Relaxed point defects in SrHfO3 (Pnma)

Each is one defect in a periodic cell, named by the atoms that it adds and removes. Nearby atoms may have rearranged, and its site needn't be the most stable one. Unless it was free, the lattice is the bulk crystal's, which may come from another functional.

One interstitial H atom (HHf8O24Sr8, net moment 1 μB), relaxed in r2SCAN with the lattice free:
41
Lattice="-5.8112 0.0009 -5.7611 -0.0035 -8.1819 5.7659 -11.643 -16.3591 11.5454" pbc="T T T"
O -4.564 -3.812 -1.61
O -1.64 -0.327 -1.241
O -5.93 -6.152 -0.372
Hf -5.823 -8.183 0.02
Sr -8.587 -6.156 0.048
Hf -5.843 -4.12 0.019
H -1.167 -1.984 0.76
O -4.186 -4.396 1.251
O -7.086 -7.875 1.659
O -8.753 -10.236 2.567
Hf -2.918 -8.193 2.896
Sr -5.666 -6.144 2.872
Hf -2.924 -4.105 2.887
Sr -5.977 -10.243 2.961
O -2.982 -6.154 3.292
O -10.395 -12.078 4.137
O -4.567 -8.485 4.159
O -7.464 -11.994 4.515
O -7.465 -8.485 4.515
O -11.754 -14.328 5.401
Sr -3.231 -10.244 5.687
Hf -11.663 -16.361 5.791
Sr -14.413 -14.324 5.823
Hf -11.637 -12.302 5.789
O -5.798 -10.24 6.168
O -10.011 -16.08 7.027
O -10.007 -12.635 7.057
O -12.926 -16.087 7.412
O -7.106 -12.571 7.41
O -14.485 -18.419 8.293
Sr -11.493 -14.332 8.647
Sr -11.776 -18.419 8.728
Hf -8.747 -16.369 8.661
Hf -8.739 -12.287 8.672
O -8.813 -14.321 9.076
O -10.403 -16.58 9.91
O -13.28 -20.143 10.308
Sr -8.796 -18.42 11.529
O -11.243 -18.425 11.911
O -15.835 -24.207 12.832
O -12.904 -20.746 13.195

One interstitial Ni atom (Hf16NiO48Sr16), relaxed in r2SCAN with the lattice free:
81
Lattice="-0.0216 -0.0026 -11.5744 -5.8154 8.2126 -5.7961 -0.0084 16.4218 0.0037" pbc="T T T"
O -5.738 14.36 -17.001
O -5.809 22.59 -16.995
Sr -5.725 10.265 -14.528
Hf -3.005 12.313 -14.473
Sr -5.69 18.425 -14.498
O -2.991 10.242 -14.148
O -3.033 18.489 -14.126
O -4.822 12.489 -13.492
O -4.547 16.196 -13.204
O -4.558 20.809 -13.193
O -4.493 7.939 -13.142
O -1.588 16.223 -12.958
O -1.659 4.386 -12.871
O -1.657 7.867 -12.873
O -1.664 12.697 -12.884
Sr -2.885 9.762 -11.662
Hf -5.788 12.318 -11.66
Sr -3.082 6.077 -11.604
Ni -2.94 12.308 -11.589
Sr -2.799 18.538 -11.575
Hf -0.093 12.297 -11.519
Sr -2.996 14.853 -11.517
O -5.664 14.361 -11.248
O -5.802 22.562 -11.209
O -4.217 11.919 -10.295
O -4.224 16.748 -10.306
O -4.222 20.23 -10.307
O -4.293 8.392 -10.221
O -1.323 3.806 -9.986
O -1.334 8.42 -9.975
O -1.388 16.676 -10.037
O -1.059 12.126 -9.687
O -2.848 6.127 -9.053
O -2.89 14.373 -9.031
Sr -0.191 6.19 -8.681
Hf -2.934 8.183 -8.656
Sr -5.694 10.274 -8.749
Hf -2.876 12.303 -8.706
Sr -0.156 14.35 -8.651
Hf -2.95 16.441 -8.657
Sr -5.733 18.498 -8.703
Hf -2.95 20.515 -8.668
O -2.973 10.237 -8.314
O -2.995 18.466 -8.274
O -4.566 12.575 -7.472
O -4.511 7.868 -7.374
O -4.578 16.144 -7.434
O -4.609 20.778 -7.419
O -1.64 7.876 -7.061
O -1.635 16.109 -7.101
O -1.708 4.354 -7.015
O -1.717 12.577 -6.991
O -0.072 2.025 -6.184
O -0.143 10.255 -6.178
Sr -3.113 6.092 -5.851
Hf -5.796 8.228 -5.815
Hf -0.045 8.214 -5.793
Sr -2.79 10.289 -5.772
Hf -5.806 12.315 -5.824
Hf -0.053 12.303 -5.781
Sr -3.069 14.329 -5.833
Hf -5.814 16.404 -5.811
Hf -0.063 16.39 -5.789
Sr -2.746 18.526 -5.753
O -4.142 12.041 -4.614
O -4.151 20.263 -4.59
O -4.225 8.509 -4.503
O -4.22 16.742 -4.544
O -1.25 3.84 -4.185
O -1.281 8.474 -4.17
O -1.348 16.75 -4.23
O -1.293 12.043 -4.132
O -2.864 6.151 -3.33
O -2.886 14.381 -3.29
Sr -0.127 6.12 -2.901
Hf -2.91 8.177 -2.948
Sr -0.165 14.344 -2.856
Hf -2.926 16.435 -2.948
Hf -2.918 20.524 -2.933
O -0.058 2.056 -0.395
O -0.195 10.256 -0.356

One interstitial N atom (Hf16NO48Sr16, net moment 1 μB), relaxed in r2SCAN with the lattice free:
81
Lattice="0.0394 0 -11.5557 -5.7868 -8.2001 -5.7581 0 16.4003 0" pbc="T T T"
O -5.659 -2.05 -16.893
O -5.653 6.15 -16.933
Sr -5.614 -6.162 -14.42
N -3.387 -2.05 -14.425
Sr -5.614 2.061 -14.42
Hf -2.867 4.116 -14.42
Hf -2.867 8.183 -14.42
O -2.907 2.075 -14.041
O -2.907 10.224 -14.041
O -4.523 -4.083 -13.146
O -4.523 -0.018 -13.146
O -4.507 4.369 -13.146
O -4.507 7.93 -13.146
O -1.588 -0.347 -12.845
O -1.608 4.417 -12.791
O -1.608 7.882 -12.791
O -1.588 12.646 -12.845
Sr -2.982 -2.05 -11.554
Hf 0.025 0.008 -11.551
Sr -3.039 6.15 -11.564
Hf 0.025 12.292 -11.551
Hf -5.765 -4.125 -11.549
Hf -5.765 0.024 -11.549
Sr -2.761 2.047 -11.524
Hf 0.022 4.106 -11.538
Hf 0.022 8.194 -11.538
Sr -2.761 10.253 -11.524
O -5.589 -2.05 -11.241
O -5.673 6.15 -11.109
O -4.162 -4.426 -10.251
O -4.162 0.325 -10.251
O -4.14 3.794 -10.267
O -4.14 8.505 -10.267
O -1.269 0.261 -9.939
O -1.224 3.837 -9.891
O -1.224 8.463 -9.891
O -1.269 12.039 -9.939
O -2.838 -2.05 -9.015
O -2.88 6.15 -9.021
Sr -5.635 -6.104 -8.667
Hf -2.881 -4.112 -8.657
Hf -2.881 0.011 -8.657
Sr -5.635 2.003 -8.667
Hf -2.871 4.083 -8.647
Sr -5.73 6.15 -8.579
Sr -0.17 6.15 -8.565
Hf -2.871 8.217 -8.647
Sr -0.114 14.35 -8.622
O -2.931 2.046 -8.249
O -2.931 10.254 -8.249
O -4.538 -3.813 -7.393
O -4.538 -0.288 -7.393
O -4.498 4.341 -7.358
O -4.498 7.958 -7.358
O -1.618 -0.32 -7.037
O -1.625 4.429 -7.023
O -1.625 7.87 -7.023
O -1.618 12.619 -7.037
O -0.142 2.033 -6.155
O -0.142 10.267 -6.155
Sr -3.12 -2.05 -5.997
Sr -3.036 6.15 -5.783
Hf -0.011 0.002 -5.747
Sr -2.736 2.074 -5.721
Sr -2.736 10.225 -5.721
Hf -0.011 12.297 -5.747
O -4.125 -4.394 -4.534
O -4.125 0.293 -4.534
O -4.187 3.793 -4.478
O -4.187 8.507 -4.478
O -1.238 0.433 -4.144
O -1.267 3.874 -4.132
O -1.267 8.426 -4.132
O -1.238 11.867 -4.144
O -2.306 -2.05 -3.642
O -2.866 6.15 -3.261
Hf -2.874 0.075 -2.898
Sr -0.146 6.15 -2.907
Hf -2.874 12.224 -2.898
O -0.141 2.055 -0.375
O -0.141 10.245 -0.375

One interstitial C atom (CHf16O48Sr16, net moment 2 μB), relaxed in r2SCAN with the lattice free:
81
Lattice="5.7944 -8.1503 -5.7901 -0.0056 16.309 -0.0175 0.0399 16.2966 11.6259" pbc="T T T"
Hf 5.785 8.162 -5.799
O 4.362 -4.398 -4.316
O 4.506 0.29 -4.179
O 4.506 3.784 -4.165
O 4.456 8.445 -4.228
Sr 5.74 -2.123 -2.886
Hf 2.905 -0.024 -2.893
Sr 5.766 10.14 -2.879
Sr 5.641 6.096 -2.841
O 2.814 2.024 -2.514
O 2.814 10.189 -2.513
O 4.261 12.489 -1.372
O 4.183 -0.296 -1.264
O 4.152 4.38 -1.286
O 4.211 7.918 -1.321
O 5.715 2.017 -0.382
O 5.733 10.186 -0.358
Sr 3.116 1.859 -0.004
Hf 5.749 4.062 0.03
Sr 2.842 6.25 0.005
Sr 3.038 10.177 0.034
Hf 0.02 12.229 0.039
Sr 2.791 14.233 -0.044
O 1.991 3.974 0.435
O 0.074 6.087 0.358
O 0.125 14.275 0.435
O 1.617 8.399 1.294
O 1.617 11.885 1.291
O 1.576 16.662 1.332
C 1.41 3.712 1.572
O 4.494 8.438 1.605
O 4.493 11.935 1.609
O 4.5 16.587 1.618
O 4.526 3.743 1.693
O 3.024 6.086 2.525
O 2.936 14.269 2.489
Hf 2.919 8.129 2.934
Sr 0.126 10.179 2.878
Hf 2.872 12.225 2.896
Sr 5.608 14.318 2.925
Hf 2.884 16.32 2.93
Sr 5.732 6.115 2.969
Hf 3.02 20.374 3.085
O 2.821 10.175 3.321
O 2.943 18.334 3.438
O 1.302 7.82 4.211
O 1.25 12.499 4.194
O 1.29 15.987 4.211
O 1.396 20.758 4.316
O 4.23 7.816 4.526
O 4.099 12.57 4.517
O 4.2 15.964 4.538
O 4.257 20.753 4.611
O 5.689 10.178 5.371
O 5.739 18.332 5.437
Hf 5.709 12.229 5.673
Sr 2.731 14.251 5.797
Hf 0.019 16.305 5.815
Hf 5.818 16.278 5.83
Hf 0.041 20.375 5.816
Sr 2.786 22.432 5.832
Hf 0.016 24.427 5.793
Sr 3.006 10.187 5.855
Sr 3.09 18.31 5.933
O 0.029 14.259 6.205
O 0.046 22.414 6.226
O 1.567 11.936 7.13
O 1.623 16.553 7.124
O 1.675 20.055 7.05
O 1.611 24.733 7.1
O 2.995 14.251 8.327
O 3.008 22.413 8.345
Sr 0.16 18.344 8.648
Hf 2.92 12.212 8.707
Hf 2.877 20.374 8.742
Hf 2.907 24.445 8.713
Sr 0.143 26.468 8.689
O 1.072 20.614 9.713
O 1.313 24.169 10.006
O 1.339 28.828 10.034
O 1.353 15.991 10.052

One interstitial B atom (BHf16O48Sr16, net moment 1 μB), relaxed in r2SCAN with the lattice free:
81
Lattice="0.051 -0.007 -11.6738 -5.7987 -8.136 -5.8166 -0.0128 16.274 0.0101" pbc="T T T"
Hf -5.744 4.076 -17.458
O -4.405 -4.342 -15.878
O -4.399 0.275 -15.902
O -4.411 3.804 -15.887
O -4.451 8.452 -15.784
Sr -5.515 -2.093 -14.555
Hf -2.855 4.105 -14.543
Sr -5.716 6.101 -14.497
Hf -3.007 8.151 -14.311
O -2.774 2.053 -14.16
O -2.959 10.17 -13.981
O -4.022 -0.399 -12.998
O -4.198 4.44 -12.974
O -4.136 -3.721 -12.942
O -4.266 7.682 -12.832
O -5.558 2.049 -12.129
O -5.669 -6.091 -12.02
Hf -5.625 0.007 -11.833
Sr -2.666 -2.014 -11.666
Hf 0.047 4.107 -11.653
Hf -5.754 -4.03 -11.632
Sr -2.903 2.039 -11.621
Hf -5.773 4.06 -11.612
Sr -2.742 6.076 -11.603
Hf 0.015 8.147 -11.643
Sr -3.039 10.227 -11.489
O 0.029 14.251 -11.251
O 0.034 6.113 -11.226
O -1.608 8.486 -10.404
O -1.441 0.319 -10.293
O -1.52 3.798 -10.318
O -1.537 11.959 -10.306
O -4.239 0.321 -10.226
O -4.405 3.801 -10.069
O -4.463 -4.332 -10.024
O -4.479 8.435 -9.995
O -2.876 -2.017 -9.128
O -2.947 6.116 -9.098
Hf -2.846 0.021 -8.766
Sr -0.07 10.166 -8.817
Hf -2.87 -4.031 -8.724
Sr -5.734 -1.961 -8.696
Sr -5.639 2.083 -8.671
Sr -0.056 2.074 -8.748
Hf -2.836 4.094 -8.72
Hf -2.802 8.147 -8.706
Sr -5.631 6.142 -8.643
O -2.824 2.056 -8.315
O -2.802 10.197 -8.344
O -0.976 7.902 -7.787
O -1.309 -0.286 -7.366
O -1.251 4.361 -7.42
O -1.327 12.504 -7.35
O -4.297 -0.246 -7.243
O -4.19 -3.751 -7.12
O -4.199 4.333 -7.14
O -4.146 7.853 -7.113
O -5.697 -6.066 -6.207
O -5.698 2.053 -6.161
Sr -2.795 -1.969 -5.864
Sr -3.149 10.385 -5.858
Hf -0.004 0 -5.752
Sr -3.001 2.062 -5.76
Sr -2.822 6.017 -5.802
Hf -5.733 8.164 -5.771
O -1.922 8.331 -5.477
O -0.063 6.147 -5.438
O -0.158 14.223 -5.325
O -1.576 0.374 -4.488
O -1.573 3.823 -4.491
O -1.527 11.743 -4.428
B -1.427 8.506 -4.295
O -2.867 -2.049 -3.334
O -2.933 6.16 -3.298
Hf -2.845 0.004 -2.906
Sr -0.098 2.054 -2.929
Hf -2.855 12.182 -2.862
O -1.236 -0.25 -1.582
O -1.311 4.398 -1.555
O -1.283 12.515 -1.562
O -1.427 7.746 -1.43
